Relaxed surfaces of Sr3Mg4Ge4 (Immm)

Miller indices refer to the conventional cell with roughly a = 4.7 Å, b = 7.5 Å, c = 15.5 Å. A slab's termination, or an adsorbate's site, needn't be the most stable one. Unless it was free, the lattice is the bulk crystal's, which may come from another functional.

A (001) slab (8 Ge, 8 Mg and 6 Sr atoms), relaxed in r2SCAN with the first 10 atoms held:
22
Lattice="4.672 0 0 0 7.4189 0 0 0 29.9423" pbc="T T F"
Sr 0 0 12.753
Ge 2.336 2.38 12.753
Ge 2.336 5.039 12.753
Sr 0 3.709 14.548
Mg 2.336 1.491 15.394
Mg 2.336 5.927 15.394
Ge 0 0 16.099
Ge 2.336 3.709 17.102
Mg 0 2.218 17.807
Mg 0 5.201 17.807
Mg 0 2.159 7.905
Mg 0 5.26 7.905
Ge 2.336 3.709 8.335
Ge 0 0 9.466
Mg 2.336 1.473 10.047
Mg 2.336 5.946 10.047
Sr 0 3.709 11.015
Sr 2.336 0 18.641
Sr 2.336 3.709 20.373
Ge 0 1.356 20.502
Ge 0 6.063 20.502
Sr 2.336 0 22.151

A (121) slab (16 Ge, 16 Mg and 12 Sr atoms), relaxed in r2SCAN:
44
Lattice="8.8553 0 0 -3.2827 10.5496 0 0 0 25.5028" pbc="T T F"
Mg 2.145 9.535 7.796
Ge 5.965 1.54 8.03
Sr 1.16 6.148 8.083
Ge 1.575 3.031 8.172
Mg -0.994 3.385 8.203
Sr -0.019 0.068 8.481
Sr 4.404 4.341 8.584
Mg 3.4 1.17 8.725
Mg 6.611 7.069 8.692
Ge 3.94 7.655 8.802
Ge -0.352 8.985 8.992
Mg 6.5 2.26 10.582
Ge 7.189 5.054 10.602
Ge 2.862 6.381 10.815
Sr 2.376 9.674 11.022
Mg 0.158 7.181 11.081
Sr 1.237 3.472 11.338
Mg -0.978 10.438 11.404
Sr 5.593 7.966 11.654
Ge 8.461 0.617 11.762
Ge 4.112 1.953 12.045
Mg 4.757 4.69 12.022
Mg -1.06 5.771 13.481
Ge -0.415 8.508 13.457
Ge 4.092 9.844 13.74
Sr 6.96 2.495 13.849
Mg 4.676 0.023 14.099
Sr 2.461 6.989 14.165
Mg 3.54 3.28 14.422
Sr 1.321 0.787 14.481
Ge 0.836 4.08 14.687
Ge 5.363 5.407 14.901
Mg 6.053 8.201 14.921
Ge 4.049 1.476 16.511
Ge -0.242 2.806 16.701
Mg 5.942 3.392 16.811
Mg 0.297 9.291 16.778
Sr -0.707 6.12 16.918
Sr 3.716 10.393 17.022
Mg 4.692 7.076 17.3
Ge 2.122 7.43 17.331
Sr 2.537 4.313 17.42
Ge -2.268 8.921 17.472
Mg 1.552 0.926 17.706

A (110) slab (12 Ge, 12 Mg and 9 Sr atoms), relaxed in r2SCAN:
33
Lattice="8.7674 0 0 -4.3837 7.6942 0 0 0 27.2601" pbc="T T F"
Sr 5.664 1.88 7.878
Mg -1.794 5.229 8.603
Mg 2.317 2.61 8.663
Ge 3.25 0.101 8.953
Ge -0.145 3.276 9.579
Ge 4.417 4.335 9.554
Sr -4.303 7.675 9.779
Mg 1.824 5.175 10.239
Ge 5.533 0.072 10.312
Mg 6.24 2.701 10.929
Sr 3.171 1.846 11.733
Sr -1.161 5.922 11.722
Mg 0.019 2.686 12.412
Mg 4.329 5.05 12.353
Ge 0.771 0.003 12.907
Sr 6.278 0 13.63
Ge 6.274 3.352 13.644
Ge 1.898 4.342 13.616
Ge -1.367 7.691 14.353
Mg -0.614 5.008 14.848
Mg 3.843 2.644 14.907
Sr 0.565 1.772 15.538
Sr 5.001 5.848 15.527
Mg 1.931 4.993 16.331
Ge 2.638 7.623 16.948
Mg 6.348 2.519 17.021
Sr 3.707 0.02 17.482
Ge 3.755 3.359 17.706
Ge -0.45 4.418 17.681
Ge -3.845 7.594 18.307
Mg 5.854 5.085 18.597
Mg 1.198 2.465 18.657
Sr 2.508 5.814 19.382

A (011) slab (8 Ge, 8 Mg and 6 Sr atoms), relaxed in r2SCAN:
22
Lattice="4.672 0 0 2.336 8.5417 0 0 0 27.2067" pbc="T T F"
Sr 4.672 0.045 7.437
Mg 2.336 4.713 7.889
Ge 2.336 2.105 8.12
Ge 4.672 6.264 8.673
Mg 2.336 0.192 9.988
Sr 4.672 3.207 10.224
Mg 2.336 6.308 10.362
Ge 4.672 0.214 11.749
Ge 2.336 4.296 12.418
Mg 2.336 1.51 12.688
Sr 4.672 6.51 12.781
Sr 4.672 3.156 14.425
Mg 2.336 8.155 14.518
Ge 2.336 5.37 14.789
Ge 2.336 0.91 15.457
Mg 2.336 3.358 16.845
Sr 4.672 6.459 16.983
Mg 4.672 0.931 17.218
Ge 4.672 3.401 18.533
Ge 2.336 7.561 19.087
Mg 2.336 4.952 19.318
Sr 2.336 1.079 19.77
